Relaxed surfaces of NiMnO2F2 (P2/c)

Miller indices refer to the conventional cell with roughly a = 4.5 Å, b = 5.6 Å, c = 5.0 Å, beta = 90.2°. A slab's termination, or an adsorbate's site, needn't be the most stable one. Unless it was free, the lattice is the bulk crystal's, which may come from another functional.

A (010) slab (8 F, 4 Mn, 4 Ni and 8 O atoms), relaxed in r2SCAN+U:
24
Lattice="4.4796 0 0 0.0124 4.9388 0 0 0 23.8983" pbc="T T F"
F 3.352 2.835 7.171
F 1.146 4.573 7.171
Ni 0.003 1.235 7.527
Mn 2.249 3.704 8.534
O 3.239 0.339 8.636
O 1.246 2.131 8.636
O 3.233 2.817 9.796
O 1.265 4.591 9.796
Mn 2.243 1.235 9.861
Ni 0.009 3.704 11.023
F 3.392 0.489 11.28
F 1.094 1.981 11.28
F 3.398 2.958 12.619
F 1.1 4.45 12.619
Ni 0.003 1.235 12.876
Mn 2.249 3.704 14.037
O 3.227 0.348 14.102
O 1.259 2.121 14.102
O 3.246 2.808 15.263
O 1.253 4.6 15.263
Mn 2.243 1.235 15.364
Ni 0.009 3.704 16.371
F 3.346 0.366 16.727
F 1.14 2.103 16.727

A (110) slab (24 F, 12 Mn, 12 Ni and 24 O atoms), relaxed in r2SCAN+U:
72
Lattice="4.9389 0 0 -0.0225 14.1597 0 0 0 23.7575" pbc="T T F"
F 0.4 0.099 7.236
F 0.388 7.179 7.236
O 2.21 3.668 7.28
O 2.199 10.748 7.28
F 2.983 1.155 7.947
O 4.605 4.551 7.904
F 2.972 8.235 7.947
O 4.594 11.631 7.904
Ni 3.79 6.327 7.963
Ni 3.779 13.406 7.963
Mn 3.688 3.01 8.1
Mn 3.677 10.09 8.1
O 0.391 2.41 8.75
Mn 1.262 3.992 8.745
O 0.379 9.49 8.75
Mn 1.25 11.072 8.745
F 2.034 5.822 8.787
F 2.023 12.902 8.787
Ni 1.246 0.655 8.933
Ni 1.235 7.735 8.933
O 2.818 3.352 9.601
O 2.807 10.431 9.601
F 4.469 6.873 9.747
F 4.458 13.953 9.747
F 0.467 4.401 10.569
F 0.456 11.481 10.569
O 2.13 0.848 10.718
O 2.119 7.928 10.718
Ni 3.724 3.543 11.341
Ni 3.713 10.623 11.341
Mn 3.705 0.214 11.503
O 4.592 1.789 11.461
F 2.953 5.453 11.479
Mn 3.694 7.294 11.503
O 4.581 8.869 11.461
F 2.942 12.533 11.479
Mn 1.245 1.197 12.255
F 1.986 3.038 12.278
O 0.346 6.702 12.297
Mn 1.234 8.277 12.254
F 1.975 10.118 12.278
O 0.335 13.782 12.297
Ni 1.215 4.948 12.417
Ni 1.204 12.028 12.417
O 2.82 0.563 13.04
O 2.809 7.643 13.04
F 4.472 4.09 13.188
F 4.461 11.17 13.188
F 0.47 1.618 14.01
F 0.459 8.698 14.01
O 2.12 5.139 14.157
O 2.109 12.22 14.157
Ni 3.704 0.756 14.825
Ni 3.693 7.836 14.825
F 2.905 2.669 14.97
Mn 3.677 4.499 15.013
O 4.548 6.081 15.008
F 2.894 9.749 14.97
Mn 3.666 11.579 15.013
O 4.537 13.161 15.008
Mn 1.251 5.481 15.657
Mn 1.24 12.561 15.657
F 1.967 0.256 15.811
Ni 1.149 2.164 15.795
F 1.956 7.336 15.811
Ni 1.137 9.244 15.795
O 0.334 3.94 15.854
O 0.323 11.02 15.853
F 4.551 1.312 16.522
O 2.729 4.823 16.478
F 4.539 8.392 16.522
O 2.718 11.903 16.477

A (120) slab (40 F, 20 Mn, 20 Ni and 40 O atoms), relaxed in r2SCAN+U:
120
Lattice="4.9389 0 0 -0.0449 21.0071 0 0 0 25.9598" pbc="T T F"
F 2.8 9.004 7.165
F 2.777 19.507 7.165
O 2.13 1.077 7.285
O 2.107 11.58 7.285
Mn 3.572 0.13 7.834
Mn 3.55 10.634 7.834
Ni 1.2 8.205 8.057
Ni 1.178 18.709 8.057
O 4.526 1.65 8.166
O 0.289 9.87 8.17
O 4.504 12.153 8.166
O 0.267 20.373 8.17
F 4.539 7.097 8.33
F 4.517 17.601 8.33
F 0.385 4.326 8.418
F 0.362 14.83 8.418
Mn 1.178 0.864 8.767
Ni 3.754 3.314 8.812
Mn 1.155 11.367 8.767
Ni 3.731 13.817 8.812
F 1.989 2.539 9.437
F 2.948 5.098 9.399
O 2.711 10.46 9.375
F 1.967 13.043 9.437
F 2.926 15.601 9.399
O 2.689 20.964 9.375
O 2.141 7.685 9.621
O 2.119 18.189 9.621
Mn 3.756 6.824 10.065
Mn 3.733 17.327 10.065
Ni 1.225 4.299 10.205
Ni 1.203 14.803 10.205
F 0.433 0.58 10.619
O 4.611 8.323 10.622
F 0.41 11.083 10.619
O 4.588 18.827 10.622
F 4.454 3.21 10.667
O 0.369 6.001 10.686
F 4.431 13.713 10.667
O 0.346 16.505 10.686
Ni 3.678 10.017 11.046
Ni 3.655 20.521 11.046
Mn 1.26 7.479 11.197
Mn 1.237 17.983 11.197
O 2.848 6.612 11.645
O 2.826 17.116 11.645
F 2.939 1.272 11.834
F 1.969 9.222 11.811
F 2.917 11.775 11.834
F 1.946 19.726 11.811
O 2.12 3.873 11.937
O 2.098 14.377 11.937
Mn 3.692 3.004 12.461
Mn 3.669 13.508 12.461
Ni 1.218 0.479 12.585
Ni 1.196 10.983 12.585
O 0.348 2.184 13
O 4.58 4.498 12.96
F 0.486 7.265 13.007
F 4.419 9.921 12.952
O 0.325 12.688 13
O 4.557 15.002 12.96
F 0.463 17.769 13.007
F 4.397 20.425 12.952
Ni 3.709 6.203 13.374
Ni 3.687 16.707 13.374
Mn 1.236 3.678 13.499
Mn 1.213 14.182 13.499
O 2.808 2.809 14.023
O 2.785 13.313 14.023
F 1.989 5.411 14.126
F 2.937 7.964 14.149
F 1.966 15.914 14.126
F 2.914 18.468 14.149
O 2.079 0.07 14.315
O 2.057 10.574 14.315
Mn 3.645 9.707 14.763
Mn 3.623 20.21 14.763
Ni 1.228 7.169 14.914
Ni 1.205 17.672 14.914
O 4.559 0.682 15.274
F 0.474 3.473 15.292
F 4.495 6.103 15.341
O 0.295 8.863 15.338
O 4.537 11.185 15.274
F 0.451 13.977 15.292
F 4.473 16.606 15.341
O 0.272 19.366 15.338
Ni 3.702 2.383 15.755
Ni 3.68 12.887 15.755
Mn 1.15 10.362 15.895
Mn 1.127 20.866 15.895
O 2.764 9.501 16.339
O 2.741 20.005 16.339
F 2.938 4.143 16.523
F 2.916 14.647 16.523
F 1.979 1.585 16.561
O 2.194 6.726 16.585
F 1.957 12.088 16.561
O 2.171 17.23 16.585
Ni 1.174 3.369 17.147
Ni 1.151 13.872 17.147
Mn 3.75 5.819 17.193
Mn 3.727 16.322 17.193
F 4.543 2.356 17.541
F 4.52 12.86 17.541
F 0.366 10.089 17.63
F 0.344 20.593 17.63
O 0.402 5.033 17.794
O 4.616 7.317 17.79
O 0.379 15.536 17.794
O 4.593 17.82 17.79
Ni 3.705 8.981 17.903
Ni 3.682 19.485 17.903
Mn 1.356 6.552 18.126
Mn 1.333 17.056 18.126
O 2.798 5.606 18.675
O 2.776 16.11 18.675
F 2.105 8.182 18.795
F 2.083 18.686 18.795

A (22-1) slab (56 F, 28 Mn, 28 Ni and 56 O atoms), relaxed in r2SCAN+U:
168
Lattice="10.8563 0 0 -3.7173 13.6631 0 0 0 26.8087" pbc="T T F"
F 4.522 5.665 7.249
F 2.663 12.497 7.249
O 4.779 3.051 8.139
O 2.921 9.882 8.139
F 6.851 4.911 8.237
F 4.992 11.742 8.237
O 2.626 1.54 8.326
O 0.767 8.372 8.326
Ni 3.545 4.535 8.438
Ni 1.686 11.366 8.438
O 6.293 1.203 8.53
Mn 6.678 3.034 8.474
O 4.434 8.035 8.53
Mn 4.82 9.866 8.474
Mn 4.427 1.351 8.613
O 8.482 2.777 8.588
Ni 5.665 6.494 8.609
Mn 2.568 8.182 8.613
O 6.624 9.609 8.588
Ni 3.806 13.325 8.609
F 2.32 6.195 8.722
F 0.461 13.026 8.722
F -0.018 4.554 8.871
F -1.877 11.385 8.871
O 0.226 1.846 9.732
O -1.633 8.678 9.732
F 2.327 3.712 9.798
F 0.469 10.543 9.798
O 8.833 0.37 9.93
Ni 9.78 3.358 9.942
F 4.572 5.382 9.918
O 6.974 7.201 9.93
Ni 7.921 10.189 9.942
F 2.713 12.213 9.918
Mn 2.104 1.766 10.005
Mn 0.245 8.597 10.005
Mn 10.7 0.172 10.24
Ni 1.126 5.375 10.218
Mn 8.841 7.003 10.24
Ni -0.732 12.207 10.218
O 1.675 0.028 10.323
O 3.964 1.588 10.313
O -0.184 6.86 10.323
O 2.105 8.42 10.313
F 8.605 5.064 10.411
F 6.746 11.896 10.411
F 6.326 3.34 10.541
F 4.467 10.171 10.541
O 6.551 0.679 11.473
F 8.632 2.528 11.472
F 0.028 4.191 11.516
O 4.692 7.51 11.473
F 6.773 9.36 11.472
F -1.831 11.023 11.516
O 2.453 5.934 11.618
O 0.595 12.766 11.618
Mn 8.396 0.593 11.697
Ni 5.253 2.144 11.693
Mn 6.537 7.424 11.697
Ni 3.395 8.976 11.693
Mn 4.306 5.768 11.818
Mn 2.448 12.6 11.818
O 10.27 0.432 11.934
Ni 7.488 4.211 11.912
O 8.412 7.263 11.934
Ni 5.63 11.043 11.912
F 1.841 2.121 12.006
O 6.173 5.688 12.029
F -0.018 8.952 12.006
O 4.315 12.52 12.029
F 4.097 3.818 12.073
F 2.239 10.65 12.073
F 4.104 1.314 13.141
O 0.198 6.311 13.12
F 2.245 8.145 13.141
O -1.661 13.142 13.12
F 6.387 2.997 13.186
F 4.528 9.828 13.186
Ni 0.769 0.953 13.282
O 8.81 4.746 13.253
Ni -1.09 7.785 13.282
O 6.951 11.578 13.253
Mn -0.19 4.573 13.437
Mn 2.049 6.195 13.372
Mn -2.049 11.405 13.437
Mn 0.19 13.026 13.372
Ni 2.948 2.983 13.526
Ni 1.09 9.815 13.526
F 8.186 0.939 13.623
O 3.905 6.022 13.556
F 6.328 7.771 13.623
O 2.046 12.853 13.556
F -0.386 2.622 13.668
O 1.661 4.457 13.689
F -2.245 9.454 13.668
O -0.198 11.288 13.689
F 10.476 0.118 14.736
F 8.617 6.949 14.736
F 1.876 1.815 14.803
O 6.541 5.08 14.78
F 0.018 8.647 14.803
O 4.683 11.911 14.78
O 4.303 3.504 14.875
Ni 5.227 6.557 14.896
O 2.444 10.336 14.875
Ni 3.368 13.388 14.896
Mn 8.409 5 14.99
Mn 6.55 11.831 14.99
Ni 9.32 1.792 15.116
Mn 6.177 3.343 15.112
Ni 7.462 8.623 15.116
Mn 4.319 10.175 15.112
O -0.595 4.833 15.191
O -2.453 11.665 15.191
F 5.942 1.408 15.337
O 8.023 3.258 15.336
F 1.831 6.576 15.293
F 4.083 8.239 15.337
O 6.164 10.089 15.336
F -0.028 13.408 15.293
F 8.248 0.596 16.268
F 6.389 7.428 16.268
F 4.11 5.704 16.398
F 2.251 12.535 16.398
O -0.247 2.348 16.496
O 2.043 3.908 16.485
O -2.105 9.179 16.496
O 0.184 10.74 16.485
Mn 3.874 3.764 16.568
Ni 0.732 5.392 16.591
Mn 2.015 10.596 16.568
Ni -1.126 12.224 16.591
Mn 1.613 2.171 16.804
Mn -0.245 9.002 16.804
Ni 4.793 0.578 16.866
O 5.741 3.567 16.878
F 8.143 5.386 16.891
Ni 2.935 7.41 16.866
O 3.882 10.398 16.878
F 6.284 12.217 16.891
F 1.39 0.225 17.011
F -0.469 7.056 17.011
O 3.491 2.09 17.076
O 1.633 8.921 17.076
F 1.877 6.214 17.938
F 0.018 13.046 17.938
F -0.461 4.573 18.086
F -2.32 11.404 18.086
O 6.091 1.159 18.221
Mn 10.147 2.586 18.196
Ni 7.05 4.274 18.2
O 4.233 7.99 18.221
Mn 8.288 9.417 18.196
Ni 5.192 11.106 18.2
Mn 7.895 0.902 18.334
O 8.281 2.733 18.278
Mn 6.037 7.734 18.334
O 6.422 9.564 18.278
Ni -1.686 6.233 18.371
Ni -3.545 13.064 18.371
O 1.091 2.396 18.482
O -0.767 9.227 18.482
F 5.864 5.857 18.572
F 4.006 12.688 18.572
O 9.794 0.885 18.67
O 7.936 7.717 18.67
F 8.193 5.102 19.56
F 6.334 11.934 19.56
